Relaxed surfaces of Zn2HfTiN4 (Cc)

Miller indices refer to the conventional cell with roughly a = 21.6 Å, b = 3.2 Å, c = 5.4 Å, beta = 105.0°. A slab's termination, or an adsorbate's site, needn't be the most stable one. Unless it was free, the lattice is the bulk crystal's, which may come from another functional.

A (101) slab (10 Hf, 40 N, 10 Ti and 20 Zn atoms), relaxed in PBEsol with the first 24 atoms held:
80
Lattice="3.1708 0 0 0 23.5453 0 0 0 25.6144" pbc="T T F"
N 0.789 0.421 10.793
N 0.797 12.194 10.793
N 2.364 6.39 10.889
N 2.393 18.163 10.889
Zn 2.312 9.215 12.317
Zn 2.444 20.988 12.317
Zn 0.795 3.427 12.384
Zn 0.791 15.2 12.384
N 0.706 7.906 12.635
N 0.879 19.678 12.635
N 2.379 2.091 12.705
N 2.377 13.864 12.705
Hf 0.796 0.463 12.882
Hf 0.79 12.236 12.882
Ti 2.521 6.293 12.98
Ti 2.235 18.066 12.98
N 2.374 10.919 13.202
N 2.382 22.692 13.202
N 0.807 5.115 13.297
N 0.778 16.888 13.297
Zn 0.859 7.94 14.726
Zn 0.727 19.713 14.726
Zn 2.376 2.152 14.793
Zn 2.38 13.925 14.793
N 2.402 4.674 7.818
Zn 0.819 5.923 7.821
Zn 2.167 11.646 7.843
N 2.354 16.447 7.818
Zn 0.766 17.696 7.821
Zn 2.589 23.419 7.843
N 0.595 10.428 7.943
N 0.99 22.201 7.943
Hf 0.819 3.146 8.125
Hf 0.766 14.918 8.125
N 2.403 1.764 8.226
N 2.353 13.537 8.226
N 0.796 7.709 8.381
Ti 2.468 8.901 8.397
N 0.789 19.482 8.381
Ti 2.289 20.673 8.397
Zn 2.398 4.721 10.005
Zn 0.757 10.475 10.011
Zn 2.358 16.494 10.005
Zn 0.828 22.248 10.011
N 0.808 3.362 10.18
N 0.777 15.135 10.18
N 2.369 9.145 10.279
N 2.387 20.918 10.279
Hf 2.38 1.714 10.5
Hf 2.376 13.487 10.5
Ti 0.765 7.525 10.719
Ti 0.82 19.298 10.719
N 2.438 6.676 14.897
N 2.318 18.448 14.897
N 0.8 0.821 15.011
N 0.786 12.594 15.011
Ti 0.665 5.173 15.425
Hf 2.362 11.026 15.421
Ti 0.92 16.946 15.425
Hf 2.394 22.798 15.421
N 2.392 3.899 15.565
N 2.364 15.671 15.565
N 0.777 9.635 15.658
N 0.808 21.408 15.658
N 0.626 5.387 17.354
N 0.96 17.16 17.354
Ti 2.503 3.697 17.505
Ti 2.253 15.47 17.505
Zn 0.808 0.786 17.633
N 2.36 11.271 17.558
Zn 0.777 12.559 17.633
N 2.396 23.044 17.558
Zn 2.194 6.601 17.688
Zn 2.562 18.373 17.688
Hf 0.754 9.566 17.751
Hf 0.831 21.339 17.751
N 0.853 2.678 17.851
N 0.732 14.451 17.851
N 2.344 8.388 18.162
N 2.412 20.161 18.162

A (010) slab (14 Hf, 56 N, 14 Ti and 28 Zn atoms), relaxed in PBEsol:
112
Lattice="5.4503 0 0 0.1147 20.8096 0 0 0 24.7983" pbc="T T F"
N 0.246 8.482 7.466
Zn 4.816 10.088 7.478
N 0.302 18.887 7.468
Zn 4.874 20.493 7.481
Zn 4.886 4.748 7.579
N 3.618 6.096 7.643
Zn 4.942 15.153 7.58
N 3.675 16.501 7.645
Hf 1.927 7.344 7.701
Hf 1.984 17.749 7.703
N 3.582 1.069 7.837
N 0.312 3.145 7.773
N 3.64 11.474 7.835
N 0.37 13.55 7.77
Ti 1.958 2.153 8.112
Ti 2.015 12.558 8.11
Hf 4.701 7.493 9.032
Hf 4.758 17.898 9.035
N 2.819 8.478 9.097
Ti 4.782 12.698 9.148
N 2.876 18.884 9.099
Ti 4.724 2.294 9.151
Zn 2.724 5.104 9.249
N 1.008 6.217 9.157
N 1.066 16.622 9.16
Zn 2.781 15.51 9.251
N 1.021 1.104 9.384
N 2.869 3.201 9.36
Zn 2.829 10.391 9.41
N 1.079 11.509 9.382
N 2.927 13.606 9.358
Zn 2.887 20.796 9.412
Zn 0.091 0.005 10.85
N 0.073 3.243 10.843
Zn 0.029 5.147 10.822
N 3.724 6.176 10.801
Hf 1.945 7.533 10.804
N 0.085 8.5 10.751
Zn 0.149 10.409 10.847
N 0.13 13.648 10.84
Zn 0.086 15.552 10.825
N 3.781 16.581 10.804
Hf 2.002 17.938 10.807
N 0.142 18.905 10.754
N 3.779 1.003 10.901
Ti 1.762 2.414 10.947
N 3.837 11.408 10.898
Ti 1.819 12.82 10.945
Zn 2.8 0.029 12.4
N 1.036 1.093 12.401
Ti 4.486 2.165 12.401
N 2.815 3.25 12.401
Zn 2.833 5.162 12.398
N 1.015 6.199 12.398
Hf 4.669 7.533 12.398
N 2.819 8.529 12.398
Zn 2.857 10.434 12.398
N 1.093 11.498 12.398
Ti 4.544 12.57 12.398
N 2.872 13.655 12.398
Zn 2.89 15.567 12.4
N 1.072 16.604 12.4
Hf 4.726 17.938 12.4
N 2.876 18.934 12.4
N 3.78 1.003 13.9
Ti 1.762 2.415 13.854
Zn 0.148 10.409 13.948
N 3.836 11.408 13.898
Ti 1.82 12.818 13.851
Zn 0.091 0.004 13.951
N 0.073 3.244 13.958
Zn 0.029 5.148 13.973
N 3.724 6.176 13.995
Hf 1.944 7.533 13.991
N 0.085 8.5 14.045
N 0.13 13.648 13.956
Zn 0.086 15.552 13.976
N 3.781 16.581 13.997
Hf 2.002 17.938 13.994
N 0.143 18.904 14.047
N 1.021 1.104 15.416
N 2.869 3.201 15.441
Zn 2.83 10.391 15.386
N 1.078 11.508 15.414
N 2.926 13.606 15.438
Zn 2.887 20.796 15.389
Zn 2.724 5.105 15.547
Zn 2.781 15.509 15.549
N 1.008 6.217 15.638
Ti 4.782 12.699 15.647
N 1.066 16.621 15.641
Ti 4.724 2.293 15.65
N 2.819 8.479 15.699
N 2.877 18.883 15.702
Hf 4.7 7.493 15.764
Hf 4.758 17.898 15.766
Ti 1.957 2.153 16.689
Ti 2.015 12.558 16.686
N 3.582 1.069 16.964
N 0.312 3.145 17.028
N 3.64 11.474 16.961
N 0.37 13.55 17.026
Hf 1.927 7.344 17.095
Hf 1.985 17.749 17.097
Zn 4.885 4.748 17.219
N 3.618 6.096 17.154
Zn 4.943 15.153 17.219
N 3.675 16.501 17.156
N 0.245 8.482 17.33
Zn 4.817 10.089 17.317
N 0.303 18.887 17.332
Zn 4.874 20.493 17.32

A (201) slab (6 Hf, 24 N, 6 Ti and 12 Zn atoms), relaxed in PBEsol with the first 16 atoms held:
48
Lattice="3.1708 0 0 1.5854 13.268 0 0 0 26.9384" pbc="T T F"
N 2.382 1.508 11.849
Hf 0.796 2.861 11.774
Zn 0.795 5.866 11.823
N 2.379 4.493 11.896
Zn 2.312 11.57 12.807
Ti 2.521 8.576 12.929
N 3.877 10.224 12.882
N 3.978 7.36 13.027
Hf 2.375 1.17 13.911
N 0.792 2.802 14.033
Zn 2.376 4.175 13.96
N 2.374 13.085 13.987
Zn 4.029 9.879 14.945
N 2.465 8.533 15.019
Ti 3.821 6.885 15.066
N 2.364 5.669 15.164
N 2.367 5.076 7.515
Hf 0.782 6.367 7.567
N 2.367 7.983 7.572
Zn 3.952 9.153 7.789
N 2.224 0.216 8.713
Zn 0.619 1.441 8.792
N 3.95 10.755 8.785
Ti 2.434 11.96 8.937
Hf 2.364 4.485 9.467
N 0.78 3.148 9.634
N 0.783 6.179 9.677
Zn 2.368 7.519 9.693
N 2.364 11.867 10.815
Zn 3.922 13.249 10.769
N 2.373 9.025 10.87
Ti 3.941 10.176 10.858
N 2.369 1.074 16.137
Zn 0.787 2.376 16.141
N 3.957 11.335 16.197
Hf 2.37 12.751 16.165
Ti 2.345 5.207 17.083
N 3.948 6.863 17.086
N 0.734 4.006 17.153
Zn 2.375 8.254 17.172
Hf 3.952 10.93 18.236
N 2.362 9.665 18.408
N 2.353 12.62 18.353
Zn 2.349 0.637 18.583
Ti 0.627 3.536 19.056
Zn 0.842 6.391 19.071
N 2.268 2.476 19.206
N 2.433 5.252 19.171

A (91-1) slab (12 Hf, 48 N, 12 Ti and 24 Zn atoms), relaxed in PBEsol with the first 32 atoms held:
96
Lattice="6.3056 0 0 -3.0309 15.0936 0 0 0 25.0478" pbc="T T F"
Zn 1.997 2.006 11.279
Zn 5.147 2.003 11.281
Zn 2.078 9.679 11.322
N 0.425 3.376 11.397
N 3.579 3.377 11.397
Zn -1.141 9.596 11.4
N 3.658 11.054 11.405
N 0.418 10.946 11.508
Ti 2.247 12.567 11.709
Hf 2.015 4.968 11.754
Hf 5.17 4.971 11.751
N -2.607 13.792 11.776
N 0.531 13.774 11.794
N 0.439 6.337 11.852
N 3.588 6.332 11.857
Ti -1.05 12.388 11.88
Zn 0.402 0.02 13.168
Zn 3.553 0.018 13.17
Zn 0.484 7.693 13.211
N 1.984 1.391 13.286
N 5.136 1.391 13.287
Zn 3.57 7.611 13.29
N 2.064 9.069 13.294
N -1.176 8.96 13.398
Hf 0.42 2.982 13.644
Hf 3.576 2.986 13.64
Ti 0.652 10.582 13.599
N 1.994 4.346 13.746
N 5.15 4.351 13.741
N -1.064 11.788 13.683
N 2.104 11.807 13.666
Ti 3.661 10.403 13.769
Zn -1.127 6.239 7.569
Zn 2.025 6.24 7.568
N 0.449 7.403 7.562
N 3.603 7.4 7.563
Zn -1.111 13.72 7.69
N 0.445 14.884 7.687
Zn 1.958 13.671 7.768
N -2.745 14.757 7.832
Hf -1.107 9.089 7.942
Hf 2.049 9.092 7.936
N 3.621 10.343 7.946
N 0.467 10.336 7.963
N 0.512 2.406 8.149
Ti 2.197 1.341 8.182
Ti 5.277 1.316 8.195
N 3.67 2.465 8.216
Zn 0.448 3.957 9.266
Zn 3.6 4.01 9.307
Zn 3.709 11.626 9.346
Zn 0.495 11.541 9.431
N 2.021 5.397 9.468
N 5.185 5.397 9.472
N -1.008 12.945 9.58
N 2.072 12.89 9.67
Hf 0.454 7.011 9.859
Hf 3.606 7.013 9.866
N -1.124 8.387 9.902
N 2.033 8.391 9.897
Ti -2.616 14.528 9.899
N 2.028 0.607 10.003
N 5.179 0.61 9.996
Ti 0.447 14.326 9.993
Zn -1.059 13.132 15.038
Zn 2.096 13.135 15.037
Zn -1.14 5.696 15.064
Zn 2.003 5.669 15.091
N 3.59 7.032 15.209
N 0.484 7.084 15.19
N -2.633 14.491 15.25
N 0.519 14.489 15.255
Ti -1.033 8.659 15.537
Ti 2.032 8.627 15.61
N 3.642 9.844 15.594
N 0.5 9.853 15.55
Hf 1.975 1.042 15.691
Hf 5.124 1.042 15.692
N 0.397 2.401 15.7
N 3.552 2.408 15.701
Zn 0.259 3.942 16.824
Zn 3.41 3.957 16.821
Zn 0.516 11.274 16.803
Zn 3.667 11.279 16.833
N 1.837 5.13 17.088
N 5.011 5.147 17.065
Ti 0.544 6.703 17.103
Ti 3.734 6.723 17.092
N -1.06 12.421 17.115
N 2.091 12.425 17.116
N -1.095 7.877 17.303
N 2.032 7.876 17.322
Hf -2.634 14.023 17.317
Hf 0.519 14.019 17.32
N 1.973 0.208 17.545
N 5.125 0.208 17.546
